Relaxed structures from a DFT study of F on O's site in amorphous In-Ga-Zn oxide (In:Ga:Zn = 4:1:1)

They can include metastable forms and reference structures, such as a clean host or a free molecule. Learned potentials proposed many of the starting structures, and made any amorphous part.

A periodic cell (FGa12In48O101Zn12, charge +1), relaxed in r2SCAN:
174
Lattice="13.1748 0 0 0 13.1748 0 0 0 13.1748" pbc="T T T"
In 1.127 4.107 0.142
O 1.905 10.624 0.13
In 8.875 4.805 0.196
O 10.189 3.096 0.42
Ga 11.372 10.079 0.498
Ga 1.35 6.948 0.559
O 12.653 8.685 0.609
O 1.933 2.166 0.725
In 4.583 4.845 0.694
O 9.614 9.871 0.734
In 5.59 12.436 0.698
Zn 9.653 1.192 0.925
O 2.52 5.436 1.027
O 9.939 6.652 1.029
Zn 0.704 11.953 1.059
Ga 6.672 2.277 1.212
O 3.93 8.508 1.29
O 7.486 8.234 1.628
Ga 3.047 10.112 1.562
O 7.44 11.946 1.801
O 12.287 10.923 1.875
In 11.546 2.865 1.977
O 5.465 3.49 1.982
O 4.446 11.202 2.059
O 11.154 0.876 2.224
O 8.307 2 2.222
O 8.142 4.945 2.224
O 1.353 7.652 2.209
O 5.733 0.842 2.32
O 4.858 6.154 2.346
O 0.128 3.775 2.434
Ga 0.203 9.165 2.387
In 8.47 10.267 2.469
In 5.592 8.184 2.577
O 0.757 13.141 2.701
In 1.362 1.976 2.752
In 8.827 6.888 2.796
O 1.644 10.364 2.773
In 2.902 6.648 3.144
In 7.957 0.217 3.239
In 6.29 4.873 3.339
In 11.662 12.367 3.299
Zn 8.973 3.599 3.445
O 3.219 2.495 3.463
O 6.522 9.784 3.628
O 9.598 11.929 3.64
Ga 4.613 1.32 3.695
O 9.346 8.747 3.753
O 10.807 3.251 4.013
O 12.615 8.608 3.951
In 5.315 11.437 3.997
O 6.83 6.913 4.14
In 1.68 12.018 4.249
O 3.774 12.875 4.336
O 9.905 6.005 4.376
O 4.091 7.976 4.359
O 1.876 5.517 4.541
In 12.646 4.242 4.664
O 0.804 2.598 4.789
O 7.66 4.074 4.799
O 6.788 12.667 4.778
O 4.789 4.768 4.977
In 11.104 7.534 4.972
O 12.745 11.546 4.967
In 2.905 3.732 5.079
In 7.644 8.707 5.087
O 5.369 2.023 5.208
O 8.807 1.044 5.395
O 2.188 10.423 5.565
Zn 9.132 12.143 5.556
In 0.286 9.521 5.657
In 5.273 6.64 5.755
O 1.685 0.2 5.931
Zn 8.66 5.572 5.872
O 12.423 5.908 5.879
Zn 6.135 3.707 5.987
O 8.154 10.501 6.04
O 4.842 11.031 6.15
In 10.168 2.412 6.16
In 3.712 9.161 6.175
In 6.81 0.947 6.34
Ga 0.542 1.602 6.342
O 11.48 8.933 6.441
O 12.055 0.759 6.615
O 8.831 7.658 6.55
O 5.962 8.549 6.57
In 3.555 12.713 6.619
O 12.062 3.252 6.657
In 1.514 6.113 6.681
O 2.031 4.073 6.886
O 6.789 5.688 7.022
O 3.629 7.03 7.039
O 0.901 8.022 6.997
O 10.264 11.681 7.125
In 12.308 11.964 7.137
O 9.5 4.263 7.205
In 9.641 9.586 7.333
In 6.531 10.767 7.433
O 5.031 0.587 7.671
O 6.599 2.773 7.65
In 11.681 4.954 7.827
O 0.309 10.428 7.847
O 7.46 12.742 7.852
In 7.279 7.61 8.071
O 9.837 1.344 8.183
O 0.881 1.707 8.244
O 3.345 9.352 8.323
In 12.44 8.33 8.38
O 2.612 12.173 8.391
Zn 4.804 2.392 8.496
In 7.721 4.339 8.516
O 0.574 5.584 8.637
O 7.839 9.578 8.628
Zn 9.27 12.49 8.576
In 11.904 1.622 8.697
Ga 1.968 10.465 8.739
O 11.102 6.658 8.777
Ga 3.936 7.674 8.815
In 1.373 3.641 8.958
O 10.822 9.483 9.016
O 3.378 3.3 9.24
O 5.672 11.388 9.324
Ga 6.117 13.17 9.25
O 8.105 6.232 9.444
O 12.175 3.527 9.54
O 5.674 7.737 9.546
O 12.442 12.869 9.47
In 1.338 13.141 9.651
Ga 9.144 1.744 9.828
O 3.094 6.506 9.872
O 5.925 4.383 10.178
O 0.235 8.278 10.227
O 7.691 0.72 10.329
O 5.223 1.371 10.259
O 8.493 3.371 10.254
In 9.89 6.527 10.44
O 9.581 11.893 10.422
O 1.67 10.974 10.534
In 1.118 6.464 10.606
In 3.834 4.694 10.666
In 6.221 9.954 10.739
O 10.72 1.489 10.788
In 9.927 9.837 10.768
In 6.463 6.283 10.927
O 1.919 1.318 11.069
O 1.735 4.516 11.224
In 6.664 2.592 11.307
O 8.016 9.093 11.323
Zn 3.807 1.093 11.543
In 11.305 3.356 11.531
O 4.352 9.535 11.515
In 11.413 12.691 11.459
O 10.485 8.014 11.771
In 0.621 9.581 11.829
Zn 3.292 11.123 11.821
O 10.531 5.188 11.863
O 11.781 10.592 11.923
In 8.125 12.611 12.024
O 4.727 6.13 12.217
O 7.993 6.34 12.227
O 6.541 11.411 12.243
F 4.272 3.224 12.329
O 1.945 7.827 12.257
Zn 3.918 7.974 12.497
Ga 0.905 1.326 12.614
O 3.886 12.747 12.643
O 13.162 12.953 12.689
O 12.819 2.722 12.757
O 6.751 1.017 12.97
O 7.109 3.643 13.041
O 0.014 5.931 12.957
O 9.898 12.92 12.961
Zn 11.509 6.853 13.107
In 8.656 8.138 13.074

A periodic cell (FGa12In48O101Zn12, charge +1), relaxed in HSE06:
174
Lattice="13.1748 0 0 0 13.1748 0 0 0 13.1748" pbc="T T T"
In 1.145 4.106 0.054
O 1.898 10.617 0.125
In 8.88 4.818 0.196
O 10.228 3.125 0.469
Ga 11.369 10.084 0.501
Ga 1.333 6.923 0.556
O 12.647 8.691 0.613
O 1.876 2.188 0.748
In 4.538 4.872 0.701
O 9.617 9.86 0.742
In 5.602 12.438 0.703
Zn 9.696 1.21 0.918
O 2.494 5.415 1.001
O 9.924 6.662 1.018
Zn 0.697 11.953 1.074
Ga 6.676 2.274 1.197
O 3.945 8.529 1.291
O 7.482 8.244 1.619
Ga 3.055 10.124 1.552
O 5.495 3.537 1.935
O 12.28 10.919 1.885
O 7.409 11.929 1.855
In 11.502 2.88 2.06
O 4.446 11.215 2.054
O 11.18 0.879 2.243
O 8.304 1.978 2.219
O 8.141 4.971 2.22
O 1.374 7.665 2.188
O 5.72 0.866 2.31
O 4.831 6.174 2.344
Ga 0.209 9.163 2.382
In 8.459 10.258 2.46
O 0.073 3.726 2.578
In 5.601 8.189 2.57
O 0.781 13.142 2.73
In 1.347 1.98 2.778
In 8.835 6.908 2.788
O 1.644 10.37 2.753
In 7.957 0.213 3.24
In 2.91 6.71 3.159
In 6.285 4.905 3.317
In 11.66 12.359 3.303
Zn 8.915 3.582 3.424
O 3.207 2.483 3.478
O 6.506 9.775 3.632
O 9.602 11.956 3.647
Ga 4.602 1.303 3.699
O 9.313 8.765 3.737
O 12.642 8.588 3.953
In 5.338 11.44 3.979
O 10.731 3.242 4.061
O 6.824 6.92 4.132
In 1.704 11.988 4.242
O 3.796 12.848 4.332
O 9.906 6.045 4.372
O 4.113 7.999 4.358
O 1.941 5.57 4.552
In 12.586 4.138 4.731
O 7.642 4.105 4.787
O 6.791 12.673 4.771
O 0.833 2.581 4.872
In 2.913 3.77 5.05
O 4.803 4.778 4.957
In 11.167 7.49 4.973
O 12.752 11.527 4.956
In 7.638 8.71 5.082
O 5.362 2.006 5.207
O 8.771 1.064 5.425
O 2.19 10.375 5.538
Zn 9.111 12.148 5.559
In 5.273 6.643 5.748
In 0.292 9.504 5.659
O 1.748 0.135 5.923
Zn 8.638 5.608 5.862
O 12.436 5.846 5.875
Zn 6.128 3.697 5.957
O 8.149 10.494 6.038
In 10.039 2.484 6.197
In 3.741 9.169 6.168
O 4.862 11.03 6.161
In 6.785 0.937 6.34
Ga 0.623 1.507 6.357
O 11.472 8.912 6.426
O 8.802 7.661 6.549
O 5.96 8.549 6.567
In 3.587 12.681 6.638
O 12.142 0.714 6.657
O 11.949 3.224 6.691
In 1.525 6.122 6.657
O 2.11 4.119 6.88
O 6.758 5.712 7.035
O 3.631 7.058 7.017
O 0.851 7.996 6.996
O 10.262 11.665 7.122
In 12.295 11.923 7.104
O 9.435 4.298 7.213
In 9.635 9.57 7.313
In 6.548 10.76 7.443
O 6.579 2.786 7.632
O 5.033 0.575 7.685
In 11.694 4.941 7.847
O 0.302 10.424 7.84
O 7.462 12.739 7.84
In 7.27 7.616 8.073
O 9.856 1.341 8.181
O 0.922 1.725 8.239
O 3.326 9.351 8.309
In 12.422 8.326 8.379
O 2.595 12.174 8.396
Zn 4.813 2.389 8.508
In 7.673 4.363 8.51
O 0.586 5.565 8.619
O 7.852 9.569 8.607
Zn 9.277 12.489 8.575
In 11.923 1.632 8.653
Ga 1.959 10.466 8.739
O 11.118 6.638 8.781
Ga 3.955 7.685 8.791
In 1.42 3.658 8.9
O 10.797 9.452 9.003
Ga 6.141 13.17 9.248
O 3.389 3.296 9.268
O 5.715 11.387 9.341
O 12.155 3.517 9.521
O 8.1 6.244 9.454
O 5.676 7.729 9.54
O 12.456 12.926 9.524
In 1.338 13.149 9.654
Ga 9.153 1.753 9.815
O 3.115 6.51 9.84
O 8.45 3.359 10.201
O 5.922 4.4 10.193
O 0.225 8.274 10.222
O 7.712 0.706 10.313
O 5.255 1.374 10.263
In 9.891 6.523 10.422
O 9.601 11.887 10.424
In 1.154 6.489 10.55
O 1.661 10.954 10.532
In 3.845 4.711 10.663
O 10.687 1.506 10.816
In 9.936 9.838 10.761
In 6.231 9.982 10.784
In 6.46 6.295 10.93
O 1.945 1.263 11.101
O 1.747 4.565 11.196
In 6.685 2.597 11.294
O 8.026 9.116 11.322
Zn 3.837 1.074 11.546
In 11.309 3.362 11.511
O 4.372 9.536 11.528
In 11.412 12.707 11.466
O 10.48 5.161 11.831
O 10.469 8.002 11.752
In 0.614 9.573 11.827
Zn 3.28 11.113 11.818
O 11.781 10.591 11.928
In 8.135 12.633 12.009
O 4.72 6.131 12.216
F 4.256 3.256 12.34
O 7.948 6.351 12.262
O 1.924 7.809 12.253
O 6.589 11.411 12.28
Zn 3.903 7.979 12.504
Ga 0.897 1.322 12.618
O 3.924 12.723 12.632
O 12.854 2.744 12.667
O 13.138 12.965 12.722
O 6.742 1.004 12.963
O 7.196 3.587 13.02
O 13.157 5.902 13.016
O 9.892 12.925 12.958
Zn 11.5 6.865 13.11
In 8.648 8.143 13.064

A periodic cell (FGa12In48O101Zn12, charge -1), relaxed in r2SCAN:
174
Lattice="13.1748 0 0 0 13.1748 0 0 0 13.1748" pbc="T T T"
O 13.093 5.925 0.023
O 1.911 10.599 0.136
In 8.838 4.826 0.193
In 1.037 4.122 0.348
O 10.246 3.169 0.528
Ga 11.385 10.107 0.527
Ga 1.338 6.928 0.613
O 12.664 8.711 0.628
In 4.53 4.84 0.67
O 9.624 9.873 0.709
In 5.619 12.393 0.688
O 1.934 2.159 0.778
Zn 9.71 1.269 0.855
O 9.882 6.698 1.029
Zn 0.717 11.949 0.995
Ga 6.623 2.24 1.182
O 2.52 5.451 1.199
O 3.943 8.486 1.247
O 7.496 8.303 1.638
Ga 3.06 10.075 1.558
O 12.312 10.938 1.897
O 7.431 11.944 1.872
O 5.435 3.489 1.955
O 4.486 11.141 2.025
O 5.641 0.841 2.217
O 11.12 0.892 2.225
O 8.272 1.992 2.188
In 11.528 2.886 2.187
O 8.144 4.972 2.219
O 4.922 6.175 2.299
O 1.379 7.654 2.266
O 0.156 3.81 2.42
Ga 0.239 9.174 2.402
In 8.494 10.262 2.46
In 5.596 8.203 2.559
O 0.805 13.049 2.63
In 1.32 1.927 2.773
In 8.819 6.925 2.812
O 1.705 10.32 2.818
In 2.946 6.586 3.149
In 8.106 0.215 3.242
In 6.315 4.877 3.297
In 11.766 12.446 3.322
Zn 8.917 3.582 3.4
Ga 4.591 1.32 3.641
O 3.121 2.442 3.616
O 6.529 9.772 3.649
O 9.69 11.935 3.656
O 9.36 8.785 3.761
In 5.382 11.458 3.941
O 12.638 8.64 3.974
O 10.695 3.334 4.094
O 6.873 6.932 4.144
In 1.741 12.027 4.225
O 4.108 7.986 4.339
O 3.831 12.842 4.28
O 0.042 2 4.432
O 9.895 6.075 4.398
O 2.122 5.468 4.703
O 6.851 12.671 4.721
In 12.714 4.011 4.85
O 7.695 4.092 4.813
O 4.909 4.817 4.889
In 11.177 7.513 4.979
O 12.8 11.598 5.012
O 5.457 2.049 5.086
In 7.663 8.718 5.099
In 3.192 3.646 5.301
O 8.845 1.03 5.377
O 2.208 10.479 5.625
Zn 9.209 12.13 5.565
In 5.284 6.654 5.749
In 0.277 9.606 5.664
O 1.831 0.282 5.844
O 12.493 5.854 5.832
Zn 8.642 5.625 5.866
Zn 6.161 3.725 6.004
O 8.181 10.514 6.047
In 3.74 9.181 6.147
O 4.883 11.04 6.129
Ga 0.61 1.599 6.228
In 9.965 2.552 6.199
In 6.834 0.931 6.269
O 1.309 3.416 6.28
O 11.477 8.939 6.451
In 1.452 6.201 6.554
O 8.817 7.681 6.599
O 5.958 8.556 6.573
In 3.582 12.684 6.619
O 11.862 3.212 6.736
O 12.194 0.746 6.751
O 3.601 7.036 7.006
O 0.883 8.086 6.982
O 6.766 5.716 7.052
O 9.442 4.379 7.234
O 10.295 11.675 7.161
O 3.828 3.571 7.301
In 12.33 11.993 7.259
In 9.636 9.594 7.357
In 6.545 10.791 7.431
O 5.09 0.561 7.596
O 6.788 2.718 7.582
O 7.498 12.738 7.818
In 11.769 4.934 7.876
O 0.308 10.432 7.92
In 7.265 7.62 8.101
O 9.857 1.366 8.21
O 0.971 1.707 8.338
O 3.363 9.36 8.305
Zn 4.91 2.443 8.355
O 0.79 5.37 8.429
In 12.459 8.403 8.393
O 2.598 12.192 8.396
In 1.992 3.539 8.463
In 7.71 4.372 8.525
O 7.809 9.598 8.639
Zn 9.299 12.554 8.578
In 11.975 1.75 8.654
O 11.246 6.665 8.789
Ga 3.925 7.663 8.787
Ga 2.002 10.479 8.756
O 10.79 9.454 9.055
Ga 6.144 0.036 9.187
O 5.683 11.433 9.335
O 8.109 6.257 9.505
O 5.656 7.722 9.536
O 12.431 12.951 9.528
O 11.81 3.612 9.568
In 1.34 0.017 9.674
Ga 9.155 1.802 9.836
O 3.106 6.512 9.87
O 5.162 1.469 10.111
O 5.837 4.35 10.093
O 0.244 8.193 10.234
O 7.661 0.75 10.289
O 8.432 3.396 10.268
In 9.96 6.538 10.385
O 9.586 11.915 10.425
In 3.671 4.532 10.554
In 1.153 6.383 10.569
O 1.675 10.926 10.55
In 6.235 9.966 10.729
In 9.937 9.868 10.822
O 10.611 1.502 10.931
In 6.379 6.234 10.925
O 2.035 1.29 11.111
In 6.623 2.615 11.275
O 8.029 9.092 11.298
O 4.372 9.499 11.505
In 11.413 12.739 11.485
Zn 3.905 1.051 11.557
In 11.266 3.379 11.6
O 1.796 4.691 11.579
O 10.475 8.004 11.768
In 0.619 9.525 11.843
Zn 3.29 11.074 11.811
O 10.438 5.215 11.883
O 11.794 10.605 11.937
In 8.13 12.659 11.983
O 4.64 6.059 12.171
F 4.353 3.13 12.305
O 1.912 7.796 12.293
O 6.618 11.37 12.271
O 7.782 6.35 12.361
Zn 3.894 7.917 12.457
Ga 0.952 1.371 12.599
O 3.949 12.68 12.599
O 12.865 2.732 12.677
O 0.019 12.987 12.659
O 6.707 0.996 12.905
O 7.139 3.588 13.033
O 9.879 12.895 13.006
In 8.615 8.133 13.056
Zn 11.471 6.884 13.151

A periodic cell (FGa12In48O101Zn12, charge -1), relaxed in HSE06:
174
Lattice="13.1748 0 0 0 13.1748 0 0 0 13.1748" pbc="T T T"
O 13.104 5.938 0.024
O 1.902 10.619 0.13
In 8.874 4.838 0.201
In 1.027 4.117 0.35
Ga 11.377 10.104 0.54
O 10.309 3.193 0.587
Ga 1.347 6.924 0.628
O 12.661 8.718 0.647
In 4.478 4.884 0.662
O 9.619 9.86 0.715
In 5.615 12.428 0.683
O 1.916 2.146 0.771
Zn 9.762 1.294 0.854
O 9.877 6.718 1.02
Zn 0.697 11.957 1.009
Ga 6.643 2.254 1.164
O 2.497 5.448 1.229
O 3.955 8.537 1.259
Ga 3.062 10.114 1.55
O 7.464 8.296 1.602
O 5.475 3.552 1.879
O 12.3 10.933 1.911
O 4.462 11.206 2.015
O 7.373 11.937 1.951
O 5.621 0.881 2.197
O 8.279 1.98 2.195
O 8.153 5.002 2.21
O 11.143 0.894 2.255
In 11.529 2.881 2.271
O 4.878 6.19 2.308
O 1.386 7.654 2.276
O 0.168 3.768 2.384
Ga 0.242 9.167 2.416
In 8.445 10.25 2.425
In 5.582 8.191 2.56
O 0.818 13.038 2.662
In 1.321 1.914 2.762
In 8.822 6.955 2.8
O 1.698 10.324 2.802
In 2.928 6.592 3.18
In 8.131 0.22 3.252
In 6.308 4.909 3.265
In 11.762 12.431 3.327
Zn 8.898 3.591 3.394
Ga 4.588 1.305 3.645
O 3.114 2.421 3.624
O 6.477 9.756 3.647
O 9.287 8.822 3.724
O 9.697 11.966 3.671
In 5.417 11.484 3.903
O 12.657 8.619 3.995
O 10.68 3.359 4.134
O 6.857 6.94 4.124
In 1.756 11.992 4.227
O 3.851 12.824 4.291
O 0.044 1.997 4.427
O 9.896 6.125 4.386
O 4.092 7.973 4.353
O 2.12 5.485 4.737
O 6.875 12.675 4.724
O 7.67 4.131 4.778
In 12.701 3.964 4.931
O 4.895 4.818 4.853
In 11.249 7.449 5.01
O 12.796 11.564 5.009
O 5.481 2.03 5.067
In 7.637 8.724 5.087
In 3.174 3.66 5.274
O 8.836 1.057 5.403
O 2.202 10.423 5.605
Zn 9.18 12.122 5.569
In 5.264 6.641 5.738
In 0.277 9.575 5.691
O 1.85 0.234 5.837
Zn 8.626 5.646 5.844
O 12.504 5.819 5.851
Zn 6.147 3.717 5.959
O 8.166 10.5 6.049
In 3.773 9.187 6.143
O 4.896 11.042 6.146
Ga 0.648 1.558 6.212
In 9.925 2.577 6.232
In 6.832 0.929 6.267
O 1.302 3.378 6.263
O 11.46 8.9 6.458
In 1.47 6.206 6.587
O 8.773 7.682 6.585
O 5.933 8.54 6.556
In 3.601 12.668 6.625
O 12.233 0.723 6.747
O 11.825 3.205 6.78
O 6.729 5.721 7.04
O 3.589 7.026 7.004
O 0.823 8.055 7.021
O 3.815 3.535 7.245
O 9.396 4.381 7.207
O 10.287 11.654 7.158
In 12.31 11.963 7.185
In 9.621 9.568 7.342
In 6.555 10.801 7.444
O 5.097 0.547 7.595
O 6.776 2.727 7.553
O 7.508 12.743 7.811
In 11.819 4.916 7.937
O 0.284 10.436 7.908
In 7.237 7.622 8.087
O 9.885 1.354 8.233
O 0.99 1.69 8.313
Zn 4.912 2.438 8.322
O 3.334 9.338 8.289
In 2.013 3.512 8.447
O 0.801 5.331 8.411
In 12.424 8.371 8.428
O 2.585 12.174 8.385
In 7.681 4.387 8.489
In 11.999 1.734 8.621
O 7.804 9.584 8.614
Zn 9.313 12.551 8.588
Ga 1.982 10.465 8.741
O 11.231 6.624 8.836
Ga 3.927 7.652 8.777
O 10.763 9.432 9.047
Ga 6.17 0.052 9.185
O 5.728 11.449 9.356
O 8.09 6.257 9.47
O 5.648 7.696 9.518
In 1.329 0.011 9.643
O 11.792 3.556 9.573
O 12.428 13.005 9.584
Ga 9.169 1.822 9.839
O 3.12 6.5 9.868
O 5.194 1.488 10.098
O 5.817 4.366 10.118
O 8.4 3.404 10.202
O 7.68 0.753 10.282
O 0.24 8.176 10.259
In 9.901 6.51 10.411
O 9.602 11.912 10.443
In 3.649 4.483 10.495
O 1.661 10.9 10.535
In 1.213 6.421 10.643
In 9.949 9.868 10.821
In 6.252 10.023 10.784
In 6.37 6.237 10.919
O 10.528 1.514 11.032
O 2.049 1.225 11.1
In 6.639 2.641 11.259
O 8.035 9.127 11.303
Zn 3.926 1.049 11.528
O 4.398 9.527 11.509
In 11.401 12.755 11.511
In 11.274 3.368 11.608
O 1.87 4.754 11.646
O 10.462 7.997 11.749
Zn 3.273 11.081 11.793
O 10.45 5.191 11.879
In 0.613 9.534 11.851
O 11.794 10.604 11.955
In 8.145 12.701 11.98
O 4.7 6.136 12.222
F 4.37 3.17 12.297
O 7.864 6.343 12.269
O 1.921 7.824 12.324
O 6.67 11.393 12.32
Zn 3.92 7.958 12.483
Ga 0.963 1.366 12.575
O 12.936 2.763 12.557
O 3.986 12.674 12.557
O 13.162 13.014 12.694
O 6.695 1.003 12.897
O 7.266 3.536 13.005
In 8.609 8.133 13.04
O 9.869 12.888 13.036
Zn 11.475 6.896 13.146
